Relaxed crystal structures

C4H4O4Br2 (C2/c), relaxed in r2SCAN+D4:
{"group": "C2/c", "cell": {"a": 14.174, "b": 5.066, "c": 10.854, "beta": 116.89}, "sites": [["C", "8f", 0.1175, 0.0927, 0.4727], ["C", "8f", 0.2107, 0.1603, 0.4463], ["H", "8f", 0.0157, 0.1785, 0.9433], ["H", "8f", 0.2474, -0.0154, 0.4296], ["O", "8f", 0.0834, 0.2474, 0.5297], ["O", "8f", 0.079, 0.1406, 0.9267], ["Br", "8f", 0.1501, 0.3509, 0.2687]]}

(CH4O)2(Br2) (P21/c), relaxed in r2SCAN+D4:
{"group": "P2_1/c", "cell": {"a": 7.177, "b": 4.356, "c": 12.11, "beta": 104.41}, "sites": [["C", "4e", 0.6644, -0.1871, 0.138], ["O", "4e", 0.591, -0.1112, 0.234], ["Br", "4e", 0.8737, -0.0379, 0.418], ["H", "4e", 0.4767, 0.205, 0.2469], ["H", "4e", 0.7446, 0.0094, 0.1188], ["H", "4e", 0.762, -0.3827, 0.1578], ["H", "4e", 0.5466, -0.2401, 0.0641]]}

CH3NH3Br2 (P-1), relaxed in r2SCAN+D4:
{"group": "P-1", "cell": {"a": 4.652, "b": 7.368, "c": 9.618, "alpha": 87.51, "beta": 87.58, "gamma": 57.77}, "sites": [["Br", "2i", -0.3888, 0.2527, 0.1064], ["Br", "2i", -0.1262, 0.0847, 0.3888], ["N", "2i", -0.1245, -0.2786, 0.1527], ["C", "2i", -0.1888, -0.3586, 0.2873], ["H", "2i", -0.1619, -0.1283, 0.1594], ["H", "2i", 0.1204, -0.3834, 0.1174], ["H", "2i", -0.284, -0.2666, 0.0761], ["H", "2i", -0.1587, -0.5128, 0.2707], ["H", "2i", -0.0054, -0.3767, 0.3617], ["H", "2i", -0.4445, -0.2424, 0.3244]]}

(C2H6O)2(Br2) (C2), relaxed in r2SCAN+D4:
{"group": "C2", "cell": {"a": 17.992, "b": 4.21, "c": 6.806, "beta": 124.66}, "sites": [["Br", "4c", 0.07, 0, 0.0243], ["O", "4c", 0.2353, 0.0247, 0.0954], ["C", "4c", 0.2991, -0.0377, 0.3467], ["C", "4c", 0.3948, 0.0352, 0.429], ["H", "4c", 0.2413, -0.1534, 0.01], ["H", "4c", 0.2785, 0.1092, 0.4396], ["H", "4c", 0.2925, -0.2864, 0.3813], ["H", "4c", 0.4411, -0.02, 0.6184], ["H", "4c", 0.4139, -0.1054, 0.3298], ["H", "4c", 0.403, 0.2859, 0.4046]]}

(C2H6O)2(Br2) (C2), relaxed in r2SCAN+D4:
{"group": "C2", "cell": {"a": 17.61, "b": 4.23, "c": 7.866, "beta": 127.45}, "sites": [["Br", "4c", -0.0583, 0, 0.0278], ["O", "4c", -0.1925, 0.0224, 0.0912], ["C", "4c", -0.1415, -0.0155, 0.3184], ["C", "4c", -0.2033, 0.0607, 0.3862], ["H", "4c", -0.2357, -0.1624, 0.0191], ["H", "4c", -0.0803, 0.1435, 0.3944], ["H", "4c", -0.1135, -0.2569, 0.3632], ["H", "4c", -0.163, 0.0226, 0.558], ["H", "4c", -0.267, -0.088, 0.3025], ["H", "4c", -0.2265, 0.3068, 0.3517]]}

(C4H8S2)(Br2) (C2/m), relaxed in r2SCAN+D4:
{"group": "C2/m", "cell": {"a": 12.596, "b": 9.237, "c": 4.58, "beta": 124.05}, "sites": [["C", "8j", 0.0716, 0.1498, 0.079], ["H", "8j", 0.0911, 0.1464, -0.1249], ["H", "8j", 0.1144, 0.2477, 0.2356], ["S", "4i", 0.1529, 0, 0.379], ["Br", "4i", 0.392, 0, 0.4493]]}

(C4H8S2)(Br2) (P-1), relaxed in r2SCAN+D4:
{"group": "P-1", "cell": {"a": 4.907, "b": 6.361, "c": 6.803, "alpha": 84.48, "beta": 95.3, "gamma": 92.78}, "sites": [["C", "2i", 0.1709, 0.1951, -0.0961], ["C", "2i", -0.0585, -0.0244, 0.2261], ["H", "2i", 0.376, 0.1625, -0.0271], ["H", "2i", 0.1461, -0.0604, 0.2946], ["H", "2i", 0.1825, 0.3462, -0.1859], ["H", "2i", -0.1928, -0.0134, 0.3437], ["S", "2i", -0.0503, 0.2363, 0.0937], ["Br", "2i", 0.3343, 0.4208, 0.3739]]}

(C4H8S2)(Br2) (C2), relaxed in r2SCAN+D4:
{"group": "C2", "cell": {"a": 9.287, "b": 4.686, "c": 10.104, "beta": 99.74}, "sites": [["S", "4c", 0.0792, 0, 0.0838], ["C", "4c", 0.0024, 0.2362, 0.198], ["C", "4c", -0.1098, 0.0727, 0.2584], ["Br", "4c", -0.1936, 0.3158, 0.3858], ["H", "4c", 0.094, 0.3003, 0.2746], ["H", "4c", -0.0424, 0.4245, 0.1427], ["H", "4c", -0.2021, 0.0075, 0.1833], ["H", "4c", -0.0632, -0.1097, 0.3168]]}

(C4H8S2)(Br2) (P-1), relaxed in r2SCAN+D4:
{"group": "P-1", "cell": {"a": 5.532, "b": 6.283, "c": 7.231, "alpha": 98.79, "beta": 122.88, "gamma": 94.99}, "sites": [["C", "2i", 0.2295, 0.1753, 0.0034], ["C", "2i", 0.0931, -0.1863, 0.1366], ["H", "2i", 0.2846, 0.0726, -0.0993], ["H", "2i", 0.1474, -0.2939, 0.0367], ["H", "2i", 0.3659, 0.3401, 0.0676], ["H", "2i", 0.144, -0.2505, 0.283], ["S", "2i", 0.3449, 0.0762, 0.256], ["Br", "2i", 0.106, 0.3629, 0.4331]]}
